Relaxed crystal structures

AlZrF6 (P-1), relaxed in r2SCAN:
{"group": "P-1", "cell": {"a": 4.981, "b": 5.142, "c": 5.188, "alpha": 66.88, "beta": 68.22, "gamma": 66.36}, "sites": [["Al", "1a", 0, 0, 0], ["Zr", "1h", 0.5, 0.5, 0.5], ["F", "2i", 0.156, 0.3046, 0.7859], ["F", "2i", 0.233, 0.8795, 0.2456], ["F", "2i", 0.299, 0.7704, 0.7841]]}
